Relaxed structures: PdN2

Films of PdN2 with (001) faces were cut to different thicknesses. Each has the bulk's composition, and bare surfaces. The in-plane lattice was held at the bulk's, and all atoms relaxed.

The (001) surface of PdN2 (Pa-3), 4.8 Å film, relaxed in PBEsol:
12
Lattice="4.8482 0 0 0 4.8482 0 0 0 16.1715" pbc="T T F"
N 4.415 0.433 6.249
N 1.991 1.991 6.249
N 2.858 2.858 6.249
N 0.434 4.415 6.249
Pd 2.424 0 6.256
Pd 0 2.424 6.256
Pd 0 0 9.915
N 1.991 0.433 9.923
N 4.415 1.991 9.923
Pd 2.424 2.424 9.915
N 0.434 2.858 9.923
N 2.858 4.415 9.923

The (001) surface of PdN2 (Pa-3), 4.8 Å film, relaxed in r2SCAN:
12
Lattice="5.0562 0 0 0 5.0562 0 0 0 16.1715" pbc="T T F"
Pd 2.528 0 6.388
N 4.637 0.419 6.358
N 2.109 2.109 6.358
Pd 0 2.528 6.388
N 2.947 2.947 6.358
N 0.419 4.637 6.358
Pd 0 0 9.784
N 2.109 0.419 9.814
N 4.637 2.109 9.814
Pd 2.528 2.528 9.784
N 0.419 2.947 9.814
N 2.947 4.637 9.814

The (001) surface of PdN2 (Pa-3), 7.3 Å film, relaxed in PBEsol:
18
Lattice="4.8482 0 0 0 4.8482 0 0 0 18.5956" pbc="T T F"
N 2.857 0.432 6.306
N 0.433 1.99 6.306
N 4.415 2.856 6.306
N 1.991 4.414 6.306
Pd 2.424 2.423 6.368
Pd 0 4.847 6.368
Pd 0 0 9.298
N 1.993 0.432 9.298
N 4.417 1.993 9.298
Pd 2.424 2.424 9.298
N 0.432 2.856 9.298
N 2.856 4.417 9.298
Pd 0 0.001 12.227
Pd 2.424 2.425 12.227
N 2.857 0.434 12.29
N 0.433 1.992 12.29
N 4.415 2.858 12.29
N 1.991 4.417 12.29

The (001) surface of PdN2 (Pa-3), 7.3 Å film, relaxed in r2SCAN:
18
Lattice="5.0562 0 0 0 5.0562 0 0 0 18.5956" pbc="T T F"
N 2.947 0.431 6.315
N 0.419 2.121 6.314
N 4.637 2.959 6.315
N 2.109 4.649 6.314
Pd 0 0.012 6.388
Pd 2.528 2.54 6.388
Pd 0 0 9.298
N 2.109 0.419 9.298
N 4.637 2.109 9.298
Pd 2.528 2.528 9.298
N 0.419 2.947 9.298
N 2.947 4.637 9.298
Pd 2.528 2.516 12.208
Pd 0 5.045 12.208
N 2.947 0.407 12.281
N 0.419 2.097 12.281
N 4.637 2.935 12.281
N 2.109 4.625 12.281

The (001) surface of PdN2 (Pa-3), 9.7 Å film, relaxed in PBEsol:
24
Lattice="4.8482 0 0 0 4.8482 0 0 0 21.0197" pbc="T T F"
N 0.431 0.784 4.976
Pd 2.424 1.216 5.037
N 4.417 1.647 4.977
N 1.993 3.209 4.976
Pd 0 3.64 5.037
N 2.855 4.071 4.977
Pd 2.424 1.208 8.037
Pd 0 3.633 8.037
N 4.417 0.777 8.096
N 0.431 1.64 8.096
N 2.855 3.201 8.096
N 1.993 4.064 8.096
N 1.993 0.777 12.924
N 2.855 1.64 12.924
N 0.431 3.201 12.924
N 4.417 4.064 12.924
Pd 0 1.208 12.982
Pd 2.424 3.633 12.982
N 2.855 0.784 16.043
Pd 0 1.216 15.983
N 1.993 1.647 16.043
N 4.417 3.209 16.043
Pd 2.424 3.64 15.983
N 0.431 4.071 16.043

The (001) surface of PdN2 (Pa-3), 12.1 Å film, relaxed in PBEsol:
30
Lattice="4.8482 0 0 0 4.8482 0 0 0 23.4439" pbc="T T F"
N 4.415 0.38 5.767
N 1.991 1.939 5.768
Pd 0 2.372 5.827
N 2.857 2.804 5.767
N 0.433 4.363 5.768
Pd 2.424 4.796 5.827
N 0.431 0.404 8.783
N 2.855 1.966 8.784
Pd 0 2.397 8.789
N 1.993 2.828 8.783
N 4.417 4.39 8.784
Pd 2.424 4.821 8.789
Pd 2.424 0 11.722
N 4.418 0.43 11.722
N 1.994 1.994 11.722
Pd 0 2.424 11.722
N 2.854 2.854 11.722
N 0.43 4.418 11.722
Pd 2.424 0.027 14.655
N 0.431 0.458 14.66
N 2.855 2.02 14.66
Pd 0 2.451 14.655
N 1.993 2.882 14.66
N 4.417 4.444 14.66
Pd 2.424 0.053 17.617
Pd 0 2.477 17.617
N 4.415 0.485 17.676
N 1.991 2.044 17.677
N 2.857 2.91 17.676
N 0.433 4.468 17.677

The (001) surface of PdN2 (Pa-3), 12.1 Å film, relaxed in r2SCAN:
30
Lattice="5.0562 0 0 0 5.0562 0 0 0 23.4439" pbc="T T F"
N 4.638 0.393 5.741
N 2.11 2.084 5.741
N 2.947 2.921 5.741
N 0.419 4.612 5.741
Pd 0 2.503 5.825
Pd 2.528 5.031 5.825
N 0.418 0.404 8.77
N 2.947 2.096 8.771
Pd 0 2.514 8.785
N 2.11 2.932 8.77
N 4.638 4.624 8.771
Pd 2.528 5.042 8.785
Pd 2.528 0 11.722
N 4.638 0.418 11.722
N 2.11 2.11 11.722
Pd 0 2.528 11.722
N 2.946 2.946 11.722
N 0.418 4.638 11.722
Pd 2.528 0.014 14.659
N 0.419 0.433 14.673
N 2.946 2.124 14.674
Pd 0 2.543 14.659
N 2.11 2.961 14.673
N 4.638 4.652 14.674
Pd 2.528 0.025 17.618
Pd 0 2.553 17.618
N 4.638 0.444 17.703
N 2.109 2.135 17.703
N 2.947 2.972 17.703
N 0.419 4.663 17.703
